Relaxed surfaces of Na3ZnSb3 (C2/m)

Miller indices refer to the conventional cell with roughly a = 11.4 Å, b = 5.0 Å, c = 14.9 Å, beta = 111.0°. A slab's termination, or an adsorbate's site, needn't be the most stable one. Unless it was free, the lattice is the bulk crystal's, which may come from another functional.

A (20-1) slab (12 Na, 12 Sb and 4 Zn atoms), relaxed in r2SCAN+rVV10:
28
Lattice="4.9163 0 0 2.4581 13.696 0 0 0 24.1752" pbc="T T F"
Na 2.458 8.444 7.316
Sb 4.916 6.343 7.69
Na 2.458 12.554 7.806
Na 4.916 3.267 8.002
Sb 2.458 1.093 8.29
Sb 4.916 10.453 8.36
Zn 2.458 5.509 8.792
Zn 4.916 8.148 9.692
Sb 2.458 3.193 10.223
Sb 4.916 12.667 10.157
Na 2.458 10.576 10.703
Na 4.916 1.105 10.793
Sb 2.458 7.431 10.823
Na 4.916 5.164 10.98
Na 4.916 8.395 13.195
Sb 2.458 6.129 13.352
Na 4.916 12.454 13.382
Na 2.458 2.983 13.472
Sb 4.916 0.892 14.018
Sb 2.458 10.366 13.952
Zn 4.916 5.411 14.483
Zn 2.458 8.051 15.383
Sb 4.916 3.107 15.815
Sb 2.458 12.466 15.885
Na 4.916 10.292 16.173
Na 2.458 1.005 16.37
Sb 4.916 7.216 16.485
Na 2.458 5.115 16.859

A (20-1) slab with Na2 beyond the crystal's formula (26 Na, 24 Sb and 8 Zn atoms), relaxed in r2SCAN+rVV10:
58
Lattice="9.8325 0 0 2.4581 13.696 0 0 0 27.7974" pbc="T T F"
Na 2.458 5.354 7.665
Na 7.376 8.204 9.173
Sb 4.877 6.03 9.427
Sb 9.872 6.026 9.427
Na 2.457 8.378 9.38
Na 7.374 12.339 9.65
Na 2.457 12.328 9.663
Na 4.935 2.954 9.936
Na 9.81 2.955 9.933
Sb 7.377 0.801 10.085
Sb 2.454 0.869 10.094
Sb 4.931 10.216 10.137
Sb 9.817 10.21 10.152
Zn 7.372 5.212 10.596
Zn 2.459 5.243 10.78
Zn 4.902 7.886 11.438
Zn 9.846 7.879 11.439
Sb 7.372 2.919 12.032
Sb 4.923 12.422 11.967
Sb 9.826 12.4 11.997
Sb 2.458 2.908 12.12
Na 7.369 10.32 12.467
Na 2.465 10.359 12.534
Na 4.92 0.803 12.619
Na 9.828 0.809 12.605
Sb 7.373 7.142 12.553
Sb 2.459 7.187 12.7
Na 4.914 4.861 12.859
Na 9.834 4.857 12.862
Na 4.919 8.151 14.939
Na 9.832 8.155 14.935
Sb 7.374 5.825 15.098
Sb 2.459 5.87 15.245
Na 4.913 12.209 15.178
Na 9.837 12.202 15.192
Na 2.463 2.692 15.33
Na 7.368 2.652 15.263
Sb 7.374 10.103 15.678
Sb 4.909 0.59 15.83
Sb 9.839 0.612 15.8
Sb 2.461 10.092 15.765
Zn 4.93 5.125 16.36
Zn 9.819 5.133 16.358
Zn 7.374 7.769 17.018
Zn 2.46 7.8 17.201
Sb 9.848 2.802 17.646
Sb 4.901 2.796 17.661
Sb 7.379 12.143 17.704
Sb 2.456 12.21 17.712
Na 4.897 10.058 17.862
Na 9.855 10.056 17.864
Na 2.459 0.673 18.148
Na 7.375 0.684 18.134
Na 7.376 4.634 18.418
Sb 4.956 6.982 18.371
Sb 9.793 6.986 18.371
Na 2.456 4.808 18.624
Na 7.375 7.658 20.133

A (20-1) slab with NaSb3Zn beyond the crystal's formula (22 Na, 24 Sb and 8 Zn atoms), relaxed in r2SCAN+rVV10:
54
Lattice="4.9163 0 0 0 27.392 0 0 0 24.1752" pbc="T T F"
Na 0 22.172 7.275
Na 2.458 8.471 7.37
Sb 0 6.361 7.741
Sb 2.458 20.023 7.786
Na 0 3.265 7.913
Na 2.458 12.598 7.887
Na 2.458 16.949 8.096
Sb 2.458 1.121 8.244
Sb 2.458 24.126 8.324
Sb 0 10.495 8.424
Sb 0 14.802 8.393
Zn 2.458 5.498 8.81
Zn 0 19.198 8.86
Zn 0 8.181 9.734
Zn 2.458 21.916 9.735
Sb 2.458 26.35 10.017
Sb 2.458 3.166 10.199
Sb 0 12.68 10.255
Sb 0 16.894 10.334
Na 0 24.343 10.514
Na 0 1.005 10.63
Sb 2.458 7.434 10.829
Na 2.458 10.586 10.763
Sb 0 21.185 10.864
Na 0 5.15 10.984
Na 2.458 14.812 10.951
Na 2.458 18.868 11.03
Na 2.458 22.083 13.145
Na 0 8.409 13.191
Na 2.458 26.139 13.224
Sb 2.458 6.126 13.346
Sb 0 19.766 13.311
Na 2.458 2.973 13.412
Na 0 12.554 13.546
Na 0 16.608 13.661
Sb 0 24.057 13.842
Sb 0 0.879 13.92
Sb 2.458 10.393 13.977
Sb 2.458 14.601 14.159
Zn 0 5.378 14.441
Zn 2.458 19.036 14.44
Zn 0 21.753 15.315
Zn 2.458 8.061 15.365
Sb 0 3.065 15.751
Sb 0 26.149 15.782
Sb 2.458 12.438 15.931
Sb 2.458 16.825 15.851
Na 2.458 24.002 16.08
Na 2.458 0.962 16.288
Na 0 10.295 16.262
Sb 0 7.198 16.435
Sb 2.458 20.928 16.39
Na 2.458 5.088 16.805
Na 0 18.779 16.901

A (20-1) slab with NaSb3Zn beyond the crystal's formula (22 Na, 24 Sb and 8 Zn atoms), relaxed in r2SCAN+rVV10:
54
Lattice="9.8325 0 0 2.4581 13.696 0 0 0 24.1752" pbc="T T F"
Na 7.381 8.438 7.339
Na 2.455 8.523 7.322
Sb 4.921 6.344 7.761
Sb 9.832 6.335 7.779
Na 7.384 12.593 7.782
Na 9.826 3.245 7.996
Na 4.928 3.254 8.016
Sb 2.449 1.119 8.298
Sb 7.391 1.112 8.351
Sb 4.957 10.454 8.367
Sb 9.796 10.462 8.396
Zn 2.469 5.508 8.83
Zn 7.368 5.477 8.844
Zn 4.95 8.201 9.736
Zn 9.799 8.199 9.745
Sb 4.962 12.671 10.115
Sb 2.48 3.186 10.247
Sb 9.781 12.663 10.166
Sb 7.353 3.176 10.302
Na 2.465 10.683 10.548
Na 9.842 1.021 10.735
Na 7.366 10.567 10.704
Na 4.907 1.086 10.843
Sb 2.46 7.5 10.812
Sb 7.374 7.425 10.885
Na 9.84 5.142 11.005
Na 4.909 5.166 11.012
Na 4.923 8.393 13.163
Na 9.825 8.417 13.17
Sb 2.459 6.134 13.29
Na 4.925 12.473 13.332
Sb 7.373 6.059 13.363
Na 9.823 12.539 13.44
Na 2.466 2.992 13.471
Na 7.368 2.877 13.627
Sb 2.48 10.383 13.873
Sb 7.353 10.373 13.928
Sb 9.884 0.896 14.009
Sb 4.87 0.888 14.061
Zn 4.882 5.359 14.439
Zn 9.866 5.36 14.43
Zn 2.464 8.082 15.331
Zn 7.364 8.051 15.345
Sb 4.876 3.106 15.809
Sb 9.869 3.098 15.779
Sb 2.442 12.447 15.824
Sb 7.384 12.44 15.878
Na 4.904 10.305 16.159
Na 9.839 10.314 16.179
Na 2.449 0.967 16.393
Sb 4.912 7.215 16.415
Sb 9.833 7.224 16.397
Na 2.451 5.121 16.836
Na 7.377 5.037 16.854

A (20-1) slab with Na2 beyond the crystal's formula (14 Na, 12 Sb and 4 Zn atoms), relaxed in r2SCAN+rVV10:
30
Lattice="4.9163 0 0 2.4581 13.696 0 0 0 27.7974" pbc="T T F"
Na 2.458 5.084 7.739
Na 2.458 8.339 9.332
Sb 4.916 5.972 9.363
Na 2.458 12.369 9.665
Sb 2.458 0.865 10.045
Na 4.916 2.908 10.017
Sb 4.916 10.188 10.13
Zn 2.458 5.245 10.785
Zn 4.916 7.852 11.451
Sb 4.916 12.419 11.956
Sb 2.458 2.902 12.11
Na 2.458 10.401 12.488
Na 4.916 0.772 12.632
Sb 2.458 7.228 12.65
Na 4.916 4.829 12.93
Na 4.916 8.183 14.867
Sb 2.458 5.784 15.148
Na 4.916 12.24 15.165
Na 2.458 2.611 15.309
Sb 2.458 10.11 15.688
Sb 4.916 0.593 15.842
Zn 4.916 5.16 16.346
Zn 2.458 7.767 17.013
Sb 4.916 2.823 17.667
Na 4.916 10.104 17.78
Sb 2.458 12.147 17.753
Na 2.458 0.642 18.132
Sb 4.916 7.04 18.434
Na 2.458 4.672 18.465
Na 2.458 7.928 20.058

A (20-1) slab with Na10Sb6 beyond the crystal's formula (34 Na, 30 Sb and 8 Zn atoms), relaxed in r2SCAN+rVV10:
72
Lattice="4.9163 0 0 0 27.392 0 0 0 29.7584" pbc="T T F"
Na 0 22.119 7.301
Sb 2.458 19.996 7.644
Na 0 26.249 7.838
Na 2.458 12.723 8.004
Na 2.458 16.934 8.032
Na 0 3.192 8.172
Sb 2.458 1.07 8.342
Sb 0 14.771 8.361
Sb 2.458 24.137 8.362
Zn 0 19.181 8.804
Zn 2.458 21.796 9.615
Sb 0 12.41 9.951
Sb 2.458 3.34 10.098
Sb 2.458 26.325 10.197
Sb 0 16.887 10.259
Na 0 24.247 10.66
Na 0 1.134 10.781
Na 2.458 14.679 10.786
Sb 0 21.102 10.858
Na 2.458 10.814 10.952
Na 2.458 18.861 10.952
Na 0 5.088 11.26
Na 2.458 22.219 12.934
Sb 2.458 6.245 13.125
Na 0 12.467 13.267
Na 2.458 3.051 13.383
Na 0 8.387 13.374
Sb 0 19.847 13.429
Na 2.458 26.205 13.394
Na 0 16.657 13.462
Sb 0 24.059 13.926
Sb 0 0.941 13.96
Sb 2.458 10.279 14.004
Sb 2.458 14.61 13.958
Zn 2.458 19.004 14.442
Zn 0 5.505 14.461
Zn 2.458 7.918 15.297
Zn 0 21.81 15.316
Sb 0 3.143 15.755
Sb 2.458 12.481 15.798
Sb 2.458 16.755 15.833
Sb 0 26.205 15.8
Sb 2.458 20.968 16.329
Na 2.458 24.157 16.296
Na 2.458 5.035 16.384
Na 0 10.372 16.375
Na 0 14.609 16.364
Na 2.458 0.955 16.492
Sb 0 7.177 16.633
Na 0 18.595 16.825
Na 2.458 8.334 18.498
Na 0 2.609 18.806
Na 0 21.954 18.807
Sb 2.458 19.712 18.9
Na 2.458 12.288 18.978
Na 0 26.135 18.972
Na 2.458 16.567 19.099
Sb 2.458 23.927 19.499
Sb 0 14.489 19.561
Sb 0 10.083 19.66
Sb 2.458 1.013 19.807
Zn 0 19.019 20.143
Zn 2.458 21.633 20.955
Sb 0 12.353 21.417
Sb 0 16.677 21.396
Sb 2.458 26.043 21.397
Na 2.458 10.23 21.586
Na 0 23.881 21.727
Na 0 0.699 21.754
Na 2.458 14.565 21.921
Sb 0 20.818 22.114
Na 2.458 18.695 22.458

A (20-1) slab with C added as an adsorbate (1 C, 12 Na, 12 Sb and 4 Zn atoms), relaxed in RPBE with the first 18 atoms held:
29
Lattice="5.0649 0 0 2.5324 14.1018 0 0 0 24.4677" pbc="T T F"
Na 2.532 8.721 6.14
Sb 5.065 6.551 6.467
Na 2.532 12.914 6.607
Na 5.065 3.382 6.825
Sb 2.532 1.111 7.063
Sb 5.065 10.775 7.139
Zn 2.532 5.67 7.584
Zn 5.065 8.394 8.517
Sb 2.532 3.263 9.024
Sb 5.065 13.042 8.96
Na 2.532 10.861 9.55
Na 5.065 1.132 9.647
Sb 2.532 7.622 9.677
Na 5.065 5.318 9.841
Na 5.065 8.642 12.127
Sb 2.532 6.338 12.291
Na 5.065 12.828 12.321
Na 2.532 3.099 12.418
Sb 5.109 0.983 12.975
Sb 2.553 10.612 13.142
Zn 5.128 5.661 13.591
Zn 2.929 8.155 14.466
Sb 5.181 3.199 14.863
Sb 2.584 12.955 14.945
C 4.614 7.085 14.97
Na 5.081 10.979 15.34
Na 2.61 1.077 15.374
Na 2.758 5.252 15.713
Sb 5.878 8.056 16.252

A (20-1) slab (12 Na, 12 Sb and 4 Zn atoms), relaxed in RPBE with the first 18 atoms held:
28
Lattice="5.0649 0 0 2.5324 14.1018 0 0 0 24.4677" pbc="T T F"
Na 2.532 8.721 6.14
Sb 5.065 6.551 6.467
Na 2.532 12.914 6.607
Na 5.065 3.382 6.825
Sb 2.532 1.111 7.063
Sb 5.065 10.775 7.139
Zn 2.532 5.67 7.584
Zn 5.065 8.394 8.517
Sb 2.532 3.263 9.024
Sb 5.065 13.042 8.96
Na 2.532 10.861 9.55
Na 5.065 1.132 9.647
Sb 2.532 7.622 9.677
Na 5.065 5.318 9.841
Na 5.065 8.642 12.127
Sb 2.532 6.338 12.291
Na 5.065 12.828 12.321
Na 2.532 3.099 12.418
Sb 2.529 10.701 12.932
Sb 5.064 0.925 12.987
Zn 5.056 5.572 13.467
Zn 2.534 8.308 14.385
Sb 5.061 3.184 14.823
Sb 2.529 12.853 14.898
Na 5.06 10.604 15.141
Na 2.529 1.026 15.339
Sb 5.054 7.431 15.51
Na 2.523 5.24 15.818

A (20-1) slab with H added as an adsorbate (1 H, 12 Na, 12 Sb and 4 Zn atoms), relaxed in RPBE with the first 18 atoms held:
29
Lattice="5.0649 0 0 2.5324 14.1018 0 0 0 24.4677" pbc="T T F"
Na 2.532 8.721 6.14
Sb 5.065 6.551 6.467
Na 2.532 12.914 6.607
Na 5.065 3.382 6.825
Sb 2.532 1.111 7.063
Sb 5.065 10.775 7.139
Zn 2.532 5.67 7.584
Zn 5.065 8.394 8.517
Sb 2.532 3.263 9.024
Sb 5.065 13.042 8.96
Na 2.532 10.861 9.55
Na 5.065 1.132 9.647
Sb 2.532 7.622 9.677
Na 5.065 5.318 9.841
Na 5.065 8.642 12.127
Sb 2.532 6.338 12.291
Na 5.065 12.828 12.321
Na 2.532 3.099 12.418
Sb 5.064 0.872 12.994
Sb 2.531 10.651 12.998
Zn 5.067 5.435 13.406
Zn 2.526 8.268 14.4
Sb 5.065 3.127 14.854
Sb 2.53 12.839 14.967
Na 5.061 10.724 15.185
Na 2.531 0.955 15.311
Sb 5.06 7.479 15.451
Na 2.534 5.058 15.593
H 5.072 7.046 17.139

A (20-1) slab with OH added as an adsorbate (1 H, 12 Na, 1 O, 12 Sb and 4 Zn atoms), relaxed in RPBE with the first 18 atoms held:
30
Lattice="5.0649 0 0 2.5324 14.1018 0 0 0 24.4677" pbc="T T F"
Na 2.532 8.721 6.14
Sb 5.065 6.551 6.467
Na 2.532 12.914 6.607
Na 5.065 3.382 6.825
Sb 2.532 1.111 7.063
Sb 5.065 10.775 7.139
Zn 2.532 5.67 7.584
Zn 5.065 8.394 8.517
Sb 2.532 3.263 9.024
Sb 5.065 13.042 8.96
Na 2.532 10.861 9.55
Na 5.065 1.132 9.647
Sb 2.532 7.622 9.677
Na 5.065 5.318 9.841
Na 5.065 8.642 12.127
Sb 2.532 6.338 12.291
Na 5.065 12.828 12.321
Na 2.532 3.099 12.418
Sb 5.063 0.995 12.895
Sb 2.535 10.723 12.956
Zn 5.065 5.571 13.375
Sb 5.059 3.216 14.763
Sb 2.526 12.929 14.781
Zn 2.508 8.825 15.016
Na 2.527 1.072 15.309
Sb 5.054 7.419 15.378
Na 2.524 5.362 15.739
Na 5.034 10.643 16.016
O 2.493 10.17 16.563
H 2.493 9.65 17.384

A (20-1) slab with OH added as an adsorbate (1 H, 12 Na, 1 O, 12 Sb and 4 Zn atoms), relaxed in RPBE with the first 18 atoms held:
30
Lattice="5.0649 0 0 2.5324 14.1018 0 0 0 24.4677" pbc="T T F"
Na 2.532 8.721 6.14
Sb 5.065 6.551 6.467
Na 2.532 12.914 6.607
Na 5.065 3.382 6.825
Sb 2.532 1.111 7.063
Sb 5.065 10.775 7.139
Zn 2.532 5.67 7.584
Zn 5.065 8.394 8.517
Sb 2.532 3.263 9.024
Sb 5.065 13.042 8.96
Na 2.532 10.861 9.55
Na 5.065 1.132 9.647
Sb 2.532 7.622 9.677
Na 5.065 5.318 9.841
Na 5.065 8.642 12.127
Sb 2.532 6.338 12.291
Na 5.065 12.828 12.321
Na 2.532 3.099 12.418
Sb 5.095 0.818 13.084
Sb 2.552 10.717 13.071
Zn 5.061 5.572 13.448
Zn 2.518 8.218 14.438
Sb 5.059 3.192 14.829
Sb 2.457 12.828 15.008
Na 5.06 10.451 15.214
Na 2.532 1.195 15.387
Sb 5.049 7.354 15.557
Na 2.523 5.184 15.815
O 4.544 12.853 15.798
H 4.45 12.816 16.767

A (20-1) slab with OH added as an adsorbate (1 H, 12 Na, 1 O, 12 Sb and 4 Zn atoms), relaxed in RPBE with the first 18 atoms held:
30
Lattice="5.0649 0 0 2.5324 14.1018 0 0 0 24.4677" pbc="T T F"
Na 2.532 8.721 6.14
Sb 5.065 6.551 6.467
Na 2.532 12.914 6.607
Na 5.065 3.382 6.825
Sb 2.532 1.111 7.063
Sb 5.065 10.775 7.139
Zn 2.532 5.67 7.584
Zn 5.065 8.394 8.517
Sb 2.532 3.263 9.024
Sb 5.065 13.042 8.96
Na 2.532 10.861 9.55
Na 5.065 1.132 9.647
Sb 2.532 7.622 9.677
Na 5.065 5.318 9.841
Na 5.065 8.642 12.127
Sb 2.532 6.338 12.291
Na 5.065 12.828 12.321
Na 2.532 3.099 12.418
Sb 2.532 10.723 13.048
Sb 5.065 0.81 13.065
Zn 5.064 5.569 13.438
Zn 2.531 8.232 14.424
Sb 5.065 3.189 14.803
Sb 2.53 12.824 15.008
Na 5.064 10.44 15.151
Na 2.532 1.2 15.333
Sb 5.06 7.351 15.544
O 5.064 12.854 15.591
Na 2.531 5.19 15.8
H 5.064 12.813 16.566
